Relaxed structures: Pm-3m BaZrO3(100) on F-43m BeTe(110)

4 cells of BaZrO3(100) on 3 of BeTe(110), with [011] along [001]; the film is strained by +0.9% and −4.8% in the plane and +1.3% along its normal. The learned potential PET-MAD placed the film on the substrate, for up to three pairs of terminations. DFT then relaxed up to 6 Å on each side of the interface, with the rest of the substrate held and the rest of the film rigid, and the same atoms of each slab alone.

The interface (20 Ba, 30 Be, 60 O, 30 Te and 20 Zr atoms), relaxed in r2SCAN+rVV10:
160
Lattice="0 5.6448 0 -11.9745 0 0 0 0 53.76" pbc="T T F"
Te -11.969 1.301 6.597
Te -7.978 1.301 6.597
Te -3.986 1.301 6.597
Be -9.974 2.413 7.238
Be -5.982 2.413 7.238
Be -1.991 2.413 7.238
Be -11.972 0.013 8.678
Be -7.981 0.013 8.678
Be -3.989 0.013 8.678
Te -9.976 4.237 8.761
Te -5.985 4.237 8.761
Te -1.993 4.237 8.761
Te -11.973 1.399 10.725
Te -7.981 1.399 10.725
Te -3.99 1.399 10.725
Be -9.977 2.812 10.752
Be -5.985 2.812 10.752
Be -1.994 2.812 10.752
Be -7.983 0 12.722
Be -3.992 0 12.722
Be 0 0 12.722
Te -9.979 4.234 12.722
Te -5.987 4.234 12.722
Te -1.996 4.234 12.722
Te -7.983 1.411 14.718
Te -3.992 1.411 14.718
Te 0 1.411 14.718
Be -9.979 2.822 14.718
Be -5.987 2.822 14.718
Be -1.996 2.822 14.718
Be -7.983 0 16.714
Be -3.992 0 16.714
Be 0 0 16.714
Te -9.979 4.234 16.714
Te -5.987 4.234 16.714
Te -1.996 4.234 16.714
Te -7.983 1.411 18.709
Te -3.992 1.411 18.709
Te 0 1.411 18.709
Be -9.979 2.822 18.709
Be -5.987 2.822 18.709
Be -1.996 2.822 18.709
Te -9.977 4.224 20.712
Te -5.989 4.225 20.712
Te -1.996 4.23 20.706
Be -11.971 5.641 20.688
Be -7.983 5.64 20.682
Be -3.996 5.641 20.689
Te -11.969 1.427 22.689
Te -7.983 1.419 22.683
Te -3.998 1.429 22.69
Be -5.996 2.843 22.75
Be -1.996 2.827 22.72
Be -9.97 2.843 22.751
Be -7.984 5.245 24.194
Be -3.996 5.284 24.247
Be 0.001 5.277 24.24
Te -9.981 4.142 24.837
Te -5.986 4.142 24.837
Te -1.999 4.119 24.792
O -7.831 2.432 28.137
O -10.872 5.348 28.136
O -4.825 5.362 28.13
O -1.835 2.424 28.166
Ba -10.928 2.48 28.189
Ba -4.915 2.483 28.177
Ba -7.922 5.294 28.187
Ba -1.914 5.315 28.244
O -9.117 0.817 30.236
O -6.121 1.325 30.243
Zr -7.87 2.476 30.192
Zr -1.887 2.479 30.217
O -9.599 3.649 30.187
O -3.608 3.659 30.2
O -6.61 4.143 30.188
O -0.607 4.126 30.233
Zr -10.864 5.307 30.209
Zr -4.881 5.311 30.201
O -3.143 0.831 30.276
O -0.146 1.306 30.267
Ba -10.851 2.484 32.404
O -7.866 2.492 32.361
Ba -4.865 2.481 32.402
O -1.881 2.493 32.375
O -10.845 5.295 32.366
Ba -7.857 5.304 32.404
O -4.88 5.291 32.363
Ba -1.872 5.306 32.413
O -9.358 1.071 34.49
O -6.364 1.071 34.49
O -3.37 1.071 34.49
O -0.377 1.071 34.49
Zr -7.861 2.482 34.49
Zr -1.874 2.482 34.49
O -9.358 3.893 34.49
O -6.364 3.893 34.49
O -3.37 3.893 34.49
O -0.377 3.893 34.49
Zr -10.855 5.304 34.49
Zr -4.867 5.304 34.49
Ba -10.855 2.482 36.614
O -7.861 2.482 36.614
Ba -4.867 2.482 36.614
O -1.874 2.482 36.614
O -10.855 5.304 36.614
Ba -7.861 5.304 36.614
O -4.867 5.304 36.614
Ba -1.874 5.304 36.614
O -9.358 1.071 38.739
O -6.364 1.071 38.739
O -3.37 1.071 38.739
O -0.377 1.071 38.739
Zr -7.861 2.482 38.739
Zr -1.874 2.482 38.739
O -9.358 3.893 38.739
O -6.364 3.893 38.739
O -3.37 3.893 38.739
O -0.377 3.893 38.739
Zr -10.855 5.304 38.739
Zr -4.867 5.304 38.739
Ba -10.855 2.482 40.863
O -7.861 2.482 40.863
Ba -4.867 2.482 40.863
O -1.874 2.482 40.863
O -10.855 5.304 40.863
Ba -7.861 5.304 40.863
O -4.867 5.304 40.863
Ba -1.874 5.304 40.863
O -9.355 1.069 42.974
O -6.364 1.071 42.97
O -3.368 1.069 42.974
O -0.377 1.071 42.97
Zr -7.863 2.482 42.965
Zr -1.876 2.482 42.965
O -9.357 3.893 42.97
O -6.362 3.891 42.974
O -3.37 3.893 42.97
O -0.375 3.891 42.974
Zr -10.857 5.304 42.965
Zr -4.869 5.304 42.965
O -7.858 2.48 45.103
O -1.871 2.48 45.103
O -10.852 5.303 45.103
O -4.864 5.303 45.103
Ba -10.856 2.482 45.164
Ba -4.869 2.482 45.164
Ba -7.863 5.305 45.164
Ba -1.875 5.305 45.164
O -6.361 1.07 47.145
O -0.374 1.07 47.145
Zr -7.863 2.48 47.114
Zr -1.876 2.48 47.114
O -9.354 3.892 47.145
O -3.367 3.892 47.145
Zr -10.857 5.302 47.114
Zr -4.869 5.302 47.114
O -9.353 1.067 47.16
O -3.366 1.067 47.16
O -6.359 3.889 47.16
O -0.372 3.889 47.16

The strained slab of Pm-3m BaZrO3(100) alone (20 Ba, 60 O and 20 Zr atoms), relaxed in r2SCAN+rVV10:
100
Lattice="0 5.6448 0 -11.9745 0 0 0 0 33.6" pbc="T T F"
Ba -10.809 2.489 7.346
O -7.905 2.489 7.293
Ba -4.822 2.49 7.347
O -1.918 2.489 7.293
O -10.809 5.298 7.292
Ba -7.858 5.313 7.348
O -4.823 5.298 7.293
Ba -1.872 5.313 7.348
O -9.1 0.819 9.386
O -3.114 0.819 9.387
O -6.109 1.326 9.355
O -0.121 1.327 9.355
Zr -7.851 2.486 9.355
Zr -1.863 2.486 9.355
O -9.6 3.639 9.395
O -3.612 3.64 9.395
O -6.603 4.15 9.364
O -0.616 4.15 9.364
Zr -10.844 5.307 9.354
Zr -4.856 5.307 9.354
O -7.845 2.483 11.515
O -1.857 2.483 11.515
O -10.856 5.309 11.515
O -4.869 5.309 11.515
Ba -10.848 2.483 11.56
Ba -4.86 2.483 11.559
Ba -7.853 5.305 11.559
Ba -1.865 5.305 11.559
O -9.351 1.073 13.643
O -6.357 1.073 13.643
O -3.364 1.073 13.643
O -0.37 1.073 13.643
Zr -7.854 2.484 13.643
Zr -1.867 2.484 13.643
O -9.351 3.895 13.643
O -6.357 3.895 13.643
O -3.364 3.895 13.643
O -0.37 3.895 13.643
Zr -10.848 5.306 13.643
Zr -4.86 5.306 13.643
Ba -10.848 2.484 15.767
O -7.854 2.484 15.767
Ba -4.86 2.484 15.767
O -1.867 2.484 15.767
O -10.848 5.306 15.767
Ba -7.854 5.306 15.767
O -4.86 5.306 15.767
Ba -1.867 5.306 15.767
O -9.351 1.073 17.891
O -6.357 1.073 17.891
O -3.364 1.073 17.891
O -0.37 1.073 17.891
Zr -7.854 2.484 17.891
Zr -1.867 2.484 17.891
O -9.351 3.895 17.891
O -6.357 3.895 17.891
O -3.364 3.895 17.891
O -0.37 3.895 17.891
Zr -10.848 5.306 17.891
Zr -4.86 5.306 17.891
Ba -10.848 2.484 20.016
O -7.854 2.484 20.016
Ba -4.86 2.484 20.016
O -1.867 2.484 20.016
O -10.848 5.306 20.016
Ba -7.854 5.306 20.016
O -4.86 5.306 20.016
Ba -1.867 5.306 20.016
O -9.349 1.07 22.127
O -6.357 1.073 22.123
O -3.361 1.07 22.127
O -0.37 1.073 22.123
Zr -7.856 2.483 22.118
Zr -1.869 2.483 22.118
O -9.351 3.895 22.123
O -6.355 3.893 22.127
O -3.363 3.895 22.123
O -0.368 3.893 22.127
Zr -10.85 5.306 22.118
Zr -4.863 5.306 22.118
Ba -10.849 2.484 24.317
O -7.851 2.482 24.256
Ba -4.862 2.484 24.317
O -1.864 2.482 24.256
O -10.845 5.305 24.256
Ba -7.856 5.307 24.317
O -4.858 5.305 24.256
Ba -1.868 5.307 24.317
O -9.346 1.068 26.312
O -6.354 1.071 26.298
O -3.359 1.068 26.312
O -0.367 1.071 26.298
Zr -7.856 2.482 26.267
Zr -1.869 2.482 26.267
O -9.348 3.894 26.298
O -6.352 3.891 26.312
O -3.361 3.894 26.298
O -0.365 3.891 26.312
Zr -10.85 5.304 26.267
Zr -4.862 5.304 26.267

The interface (20 Ba, 30 Be, 60 O, 30 Te and 20 Zr atoms), relaxed in r2SCAN+rVV10:
160
Lattice="0 5.6448 0 -11.9745 0 0 0 0 53.76" pbc="T T F"
Te -11.969 1.301 6.746
Te -7.978 1.301 6.746
Te -3.986 1.301 6.746
Be -9.974 2.413 7.387
Be -5.982 2.413 7.387
Be -1.991 2.413 7.387
Be -11.972 0.013 8.827
Be -7.981 0.013 8.827
Be -3.989 0.013 8.827
Te -9.976 4.237 8.91
Te -5.985 4.237 8.91
Te -1.993 4.237 8.91
Te -11.973 1.399 10.874
Te -7.981 1.399 10.874
Te -3.99 1.399 10.874
Be -9.977 2.812 10.901
Be -5.985 2.812 10.901
Be -1.994 2.812 10.901
Be -7.983 0 12.871
Be -3.992 0 12.871
Be 0 0 12.871
Te -9.979 4.234 12.871
Te -5.987 4.234 12.871
Te -1.996 4.234 12.871
Te -7.983 1.411 14.867
Te -3.992 1.411 14.867
Te 0 1.411 14.867
Be -9.979 2.822 14.867
Be -5.987 2.822 14.867
Be -1.996 2.822 14.867
Be -7.983 0 16.862
Be -3.992 0 16.862
Be 0 0 16.862
Te -9.979 4.234 16.862
Te -5.987 4.234 16.862
Te -1.996 4.234 16.862
Te -7.983 1.411 18.858
Te -3.992 1.411 18.858
Te 0 1.411 18.858
Be -9.979 2.822 18.858
Be -5.987 2.822 18.858
Be -1.996 2.822 18.858
Be 0 0.004 20.845
Be -7.981 5.639 20.834
Be -3.991 5.639 20.834
Te -9.978 4.232 20.854
Te -5.986 4.223 20.858
Te -1.995 4.229 20.856
Te -11.971 1.444 22.847
Te -7.982 1.422 22.831
Te -3.99 1.414 22.839
Be -9.965 2.849 22.879
Be -5.987 2.825 22.882
Be -2.004 2.844 22.883
Be -11.965 5.312 24.42
Be -7.984 5.28 24.383
Be -3.988 5.259 24.382
Te -5.994 4.13 24.948
Te -9.974 4.133 24.974
Te -1.982 4.131 24.976
O -10.681 1.445 27.939
O -4.697 1.428 27.943
O -7.682 1.473 27.943
O -1.699 1.485 27.958
Zr -6.165 2.864 28.029
Zr -9.17 0.062 28.084
Zr -3.166 0.063 28.103
Zr -0.184 2.859 28.103
O -7.66 4.299 28.089
O -4.631 4.258 28.117
O -10.662 4.279 28.205
O -1.648 4.312 28.236
Ba -6.172 0.041 30.004
Ba -9.149 2.889 30.026
Ba -3.19 2.893 30.037
Ba -0.179 0.032 30.055
O -9.137 0.131 30.096
O -3.198 0.144 30.107
O -6.168 2.817 30.074
O -0.168 2.766 30.11
Zr -9.151 0.06 32.239
Zr -3.173 0.062 32.243
Zr -6.163 2.869 32.224
Zr -0.173 2.866 32.24
O -7.808 4.131 32.204
O -1.811 4.145 32.189
O -10.793 4.433 32.199
O -4.812 4.437 32.2
O -7.5 1.304 32.254
O -1.526 1.314 32.275
O -10.498 1.616 32.266
O -4.514 1.624 32.266
O -9.153 0.053 34.344
Ba -6.159 0.053 34.344
O -3.165 0.053 34.344
Ba -0.172 0.053 34.344
Ba -9.153 2.876 34.344
O -6.159 2.876 34.344
Ba -3.165 2.876 34.344
O -0.172 2.876 34.344
Zr -9.153 0.053 36.468
Zr -3.165 0.053 36.468
O -10.649 1.465 36.468
O -7.656 1.465 36.468
O -4.662 1.465 36.468
O -1.669 1.465 36.468
Zr -6.159 2.876 36.468
Zr -0.172 2.876 36.468
O -10.649 4.287 36.468
O -7.656 4.287 36.468
O -4.662 4.287 36.468
O -1.669 4.287 36.468
O -9.153 0.053 38.592
Ba -6.159 0.053 38.592
O -3.165 0.053 38.592
Ba -0.172 0.053 38.592
Ba -9.153 2.876 38.592
O -6.159 2.876 38.592
Ba -3.165 2.876 38.592
O -0.172 2.876 38.592
Zr -9.153 0.053 40.717
Zr -3.165 0.053 40.717
O -10.649 1.465 40.717
O -7.656 1.465 40.717
O -4.662 1.465 40.717
O -1.669 1.465 40.717
Zr -6.159 2.876 40.717
Zr -0.172 2.876 40.717
O -10.649 4.287 40.717
O -7.656 4.287 40.717
O -4.662 4.287 40.717
O -1.669 4.287 40.717
O -9.151 0.053 42.828
Ba -6.158 0.054 42.81
O -3.164 0.053 42.828
Ba -0.171 0.054 42.81
Ba -9.151 2.877 42.81
O -6.157 2.875 42.828
Ba -3.164 2.877 42.81
O -0.17 2.875 42.828
Zr -9.152 0.052 44.996
Zr -3.165 0.052 44.996
O -10.655 1.459 44.973
O -7.655 1.46 44.975
O -4.667 1.459 44.973
O -1.668 1.46 44.975
Zr -6.158 2.875 44.996
Zr -0.171 2.875 44.996
O -10.649 4.283 44.975
O -7.661 4.281 44.973
O -4.662 4.283 44.975
O -1.674 4.281 44.973
Ba -6.15 0.056 46.949
Ba -0.163 0.056 46.949
Ba -9.144 2.879 46.949
Ba -3.157 2.879 46.949
O -9.157 0.048 47.062
O -3.17 0.048 47.062
O -6.163 2.87 47.062
O -0.176 2.87 47.062

The strained slab of Pm-3m BaZrO3(100) alone (20 Ba, 60 O and 20 Zr atoms), relaxed in r2SCAN+rVV10:
100
Lattice="0 5.6448 0 -11.9745 0 0 0 0 33.6" pbc="T T F"
Zr -9.145 0.064 7.337
Zr -3.158 0.064 7.337
O -10.664 1.447 7.302
O -4.679 1.447 7.302
O -7.669 1.497 7.291
O -1.683 1.498 7.284
Zr -6.152 2.887 7.337
Zr -0.165 2.886 7.337
O -10.612 4.268 7.291
O -7.62 4.322 7.297
O -4.624 4.268 7.289
O -1.633 4.322 7.302
Ba -6.151 0.069 9.277
Ba -0.161 0.065 9.277
Ba -9.144 2.888 9.273
Ba -3.157 2.888 9.273
O -9.139 0.061 9.352
O -3.154 0.064 9.352
O -6.15 2.886 9.352
O -0.165 2.883 9.352
Zr -9.146 0.065 11.493
Zr -3.158 0.066 11.492
O -7.475 1.297 11.48
O -1.489 1.299 11.482
O -10.473 1.649 11.48
O -4.486 1.649 11.48
Zr -6.153 2.887 11.492
Zr -0.166 2.887 11.492
O -7.82 4.122 11.484
O -1.831 4.123 11.482
O -10.81 4.469 11.479
O -4.822 4.47 11.48
O -9.146 0.064 13.598
Ba -6.152 0.064 13.598
O -3.158 0.064 13.598
Ba -0.165 0.064 13.598
Ba -9.146 2.887 13.598
O -6.152 2.887 13.598
Ba -3.158 2.887 13.598
O -0.165 2.887 13.598
Zr -9.146 0.064 15.722
Zr -3.158 0.064 15.722
O -10.642 1.476 15.722
O -7.649 1.476 15.722
O -4.655 1.476 15.722
O -1.662 1.476 15.722
Zr -6.152 2.887 15.722
Zr -0.165 2.887 15.722
O -10.642 4.298 15.722
O -7.649 4.298 15.722
O -4.655 4.298 15.722
O -1.662 4.298 15.722
O -9.146 0.064 17.846
Ba -6.152 0.064 17.846
O -3.158 0.064 17.846
Ba -0.165 0.064 17.846
Ba -9.146 2.887 17.846
O -6.152 2.887 17.846
Ba -3.158 2.887 17.846
O -0.165 2.887 17.846
Zr -9.146 0.064 19.97
Zr -3.158 0.064 19.97
O -10.642 1.476 19.97
O -7.649 1.476 19.97
O -4.655 1.476 19.97
O -1.662 1.476 19.97
Zr -6.152 2.887 19.97
Zr -0.165 2.887 19.97
O -10.642 4.298 19.97
O -7.649 4.298 19.97
O -4.655 4.298 19.97
O -1.662 4.298 19.97
O -9.144 0.064 22.081
Ba -6.151 0.066 22.064
O -3.157 0.064 22.081
Ba -0.163 0.066 22.064
Ba -9.144 2.888 22.064
O -6.15 2.886 22.081
Ba -3.157 2.888 22.064
O -0.163 2.886 22.081
Zr -9.145 0.063 24.249
Zr -3.157 0.063 24.249
O -10.647 1.47 24.226
O -7.648 1.471 24.229
O -4.66 1.47 24.226
O -1.661 1.471 24.229
Zr -6.151 2.886 24.249
Zr -0.164 2.886 24.249
O -10.642 4.294 24.229
O -7.654 4.292 24.226
O -4.655 4.294 24.229
O -1.667 4.292 24.226
Ba -6.143 0.067 26.203
Ba -0.156 0.067 26.203
Ba -9.137 2.89 26.203
Ba -3.15 2.89 26.203
O -9.15 0.059 26.316
O -3.162 0.059 26.316
O -6.156 2.881 26.316
O -0.169 2.881 26.316
